Relaxed structures: Fm-3m LiF(100) on P-3m1 CaZn2P2(0001)

5 cells of LiF(100) on 3 of CaZn2P2(0001), with [001] along [11-20]; the film is strained by +4.9% and +0.9% in the plane and −1.5% along its normal. The learned potential PET-MAD placed the film on the substrate, for up to three pairs of terminations. DFT then relaxed up to 6 Å on each side of the interface, with the rest of the substrate held and the rest of the film rigid, and the same atoms of each slab alone.

The interface (12 Ca, 45 F, 45 Li, 24 P and 24 Zn atoms), relaxed in r2SCAN+rVV10:
150
Lattice="4.0037 0 0 -2.0019 10.402 0 0 0 57.6" pbc="T T F"
Zn 2 1.157 7.207
Zn -0.002 4.624 7.207
Zn 2 8.091 7.207
P -0.003 2.312 7.564
P 1.999 5.779 7.564
P -0.003 9.246 7.564
Ca 4.003 0 9.476
Ca 2.001 3.467 9.476
Ca -0.001 6.934 9.476
P 2.002 1.155 11.246
P 0 4.622 11.246
P 2.002 8.09 11.246
Zn 0 2.312 11.943
Zn 2.002 5.779 11.943
Zn 0 9.246 11.943
Zn 2.002 1.156 13.751
Zn 0 4.623 13.751
Zn 2.002 8.09 13.751
P 0 2.312 14.455
P 2.002 5.779 14.455
P 0 9.246 14.455
Ca 0 0 16.242
Ca 2.002 3.467 16.242
Ca 0 6.935 16.242
P 2.002 1.156 18.028
P 0 4.623 18.028
P 2.002 8.09 18.028
Zn 0 2.312 18.733
Zn 2.002 5.779 18.733
Zn 0 9.246 18.733
Zn 2.002 1.156 20.541
Zn 0 4.623 20.541
Zn 2.002 8.09 20.541
P 0 2.312 21.245
P 2.002 5.779 21.245
P 0 9.246 21.245
Ca 0 0 23.032
Ca 2.002 3.467 23.032
Ca 0 6.935 23.032
P 2.002 1.156 24.819
P 0 4.623 24.819
P 2.002 8.09 24.819
Zn 0 2.312 25.523
Zn 2.002 5.779 25.523
Zn 0 9.246 25.523
Zn 2.002 1.156 27.331
Zn 0 4.623 27.331
Zn 2.002 8.09 27.331
P 0.001 2.312 28.029
P 2.002 5.775 28.028
P 0 9.243 28.042
Ca 0.001 0.026 29.807
Ca 2.003 3.465 29.819
Ca 0.001 6.91 29.808
P 2.003 1.174 31.691
P 0.002 4.627 31.659
P 2.003 8.068 31.713
Zn 0.001 9.248 31.979
Zn 0.002 2.335 32.183
Zn 2.004 5.735 32.163
F 0.007 2.593 34.492
F 2.008 5.269 34.492
Li 2.01 2.531 34.638
Li 0.007 5.276 34.551
Li 2.01 7.258 34.734
Li 0.009 0.643 34.846
F 0.008 7.197 34.785
F 2.01 0.661 34.896
F 2.01 9.159 34.913
Li 0.011 9.13 34.952
Li 0.007 2.904 36.625
F 2.01 2.927 36.575
F 0.008 4.953 36.562
Li 2.009 4.988 36.585
Li 0.008 7.045 36.712
F 2.01 7.039 36.737
F 0.009 0.843 36.777
Li 2.008 0.787 36.776
F 0.009 9.116 36.836
Li 2.01 9.106 36.808
F 0.008 2.928 38.636
Li 2.009 2.919 38.647
Li 0.008 4.958 38.644
F 2.01 4.953 38.629
Li 0.007 0.837 38.69
F 2.01 0.855 38.695
F 0.009 7.008 38.681
Li 2.01 7.012 38.675
Li 0.008 9.111 38.719
F 2.01 9.13 38.718
F 0.009 0.812 40.635
Li 2.01 0.812 40.635
Li 0.009 2.893 40.635
F 2.01 2.893 40.635
F 0.009 4.973 40.635
Li 2.01 4.973 40.635
Li 0.009 7.054 40.635
F 2.01 7.054 40.635
F 0.008 9.134 40.635
Li 2.01 9.134 40.635
Li 0.009 0.812 42.587
F 2.01 0.812 42.587
F 0.009 2.893 42.587
Li 2.01 2.893 42.587
Li 0.009 4.973 42.587
F 2.01 4.973 42.587
F 0.009 7.054 42.587
Li 2.01 7.054 42.587
Li 0.008 9.134 42.587
F 2.01 9.134 42.587
F 0.009 0.812 44.54
Li 2.01 0.812 44.54
Li 0.009 2.893 44.54
F 2.01 2.893 44.54
F 0.009 4.973 44.54
Li 2.01 4.973 44.54
Li 0.009 7.054 44.54
F 2.01 7.054 44.54
F 0.008 9.134 44.54
Li 2.01 9.134 44.54
Li 0.009 0.812 46.493
F 2.01 0.812 46.493
F 0.009 2.893 46.493
Li 2.01 2.893 46.493
Li 0.009 4.973 46.493
F 2.01 4.973 46.493
F 0.009 7.054 46.493
Li 2.01 7.054 46.493
Li 0.008 9.134 46.493
F 2.01 9.134 46.493
F 0.01 0.811 48.449
F 2.011 2.891 48.449
F 0.01 4.972 48.449
F 2.011 7.052 48.449
F 0.01 9.132 48.449
Li 2.015 0.816 48.461
Li 0.014 2.896 48.461
Li 2.015 4.977 48.461
Li 0.013 7.057 48.461
Li 2.015 9.138 48.461
Li 0.011 0.811 50.366
F 2.013 0.812 50.444
F 0.011 2.893 50.444
Li 2.012 2.892 50.366
Li 0.011 4.972 50.366
F 2.013 4.973 50.444
F 0.011 7.053 50.444
Li 2.012 7.053 50.366
Li 0.011 9.133 50.366
F 2.013 9.134 50.444

The strained slab of Fm-3m LiF(100) alone (45 F and 45 Li atoms), relaxed in r2SCAN+rVV10:
90
Lattice="4.0037 0 0 -2.0019 10.402 0 0 0 28.8" pbc="T T F"
Li 0.011 0.815 6.618
F 2.013 0.82 6.559
F 0.012 2.897 6.558
Li 2.013 2.888 6.617
Li 0.011 4.973 6.615
F 2.013 4.978 6.557
Li 2.013 7.047 6.617
F 0.011 7.056 6.558
Li 0.012 9.134 6.617
F 2.013 9.14 6.558
F 0.011 0.818 8.54
Li 2.012 0.814 8.528
Li 0.01 2.896 8.527
F 2.013 2.899 8.54
F 0.011 4.976 8.539
Li 2.012 4.97 8.527
Li 0.01 7.054 8.526
F 2.013 7.057 8.539
F 0.011 9.139 8.539
Li 2.012 9.134 8.526
Li 0.01 0.814 10.493
F 2.013 0.818 10.493
F 0.011 2.898 10.493
Li 2.011 2.895 10.495
Li 0.01 4.974 10.494
F 2.013 4.978 10.493
F 0.011 7.058 10.493
Li 2.011 7.054 10.493
Li 0.01 9.135 10.494
F 2.013 9.139 10.492
F 0.01 0.817 12.45
Li 2.012 0.817 12.45
Li 0.01 2.897 12.45
F 2.012 2.897 12.45
F 0.01 4.978 12.45
Li 2.012 4.978 12.45
Li 0.01 7.058 12.45
F 2.012 7.058 12.45
F 0.01 9.139 12.45
Li 2.012 9.139 12.45
Li 0.01 0.817 14.403
F 2.012 0.817 14.403
F 0.01 2.897 14.403
Li 2.012 2.897 14.403
Li 0.01 4.978 14.403
F 2.012 4.978 14.403
F 0.01 7.058 14.403
Li 2.012 7.058 14.403
Li 0.01 9.139 14.403
F 2.012 9.139 14.403
F 0.01 0.817 16.355
Li 2.012 0.817 16.355
Li 0.01 2.897 16.355
F 2.012 2.897 16.355
F 0.01 4.978 16.355
Li 2.012 4.978 16.355
Li 0.01 7.058 16.355
F 2.012 7.058 16.355
F 0.01 9.139 16.355
Li 2.012 9.139 16.355
Li 0.01 0.817 18.308
F 2.012 0.817 18.308
F 0.01 2.897 18.308
Li 2.012 2.897 18.308
Li 0.01 4.978 18.308
F 2.012 4.978 18.308
F 0.01 7.058 18.308
Li 2.012 7.058 18.308
Li 0.01 9.139 18.308
F 2.012 9.139 18.308
F 0.011 0.816 20.264
Li 2.017 0.821 20.276
Li 0.015 2.901 20.276
F 2.013 2.896 20.264
F 0.011 4.976 20.264
Li 2.017 4.981 20.276
Li 0.015 7.062 20.276
F 2.013 7.057 20.264
F 0.011 9.137 20.264
Li 2.017 9.142 20.276
Li 0.012 0.816 22.181
Li 2.014 2.896 22.181
Li 0.012 4.977 22.181
Li 2.014 7.057 22.181
Li 0.012 9.138 22.181
F 2.014 0.817 22.259
F 0.013 2.897 22.259
F 2.014 4.978 22.259
F 0.013 7.058 22.259
F 2.014 9.139 22.259
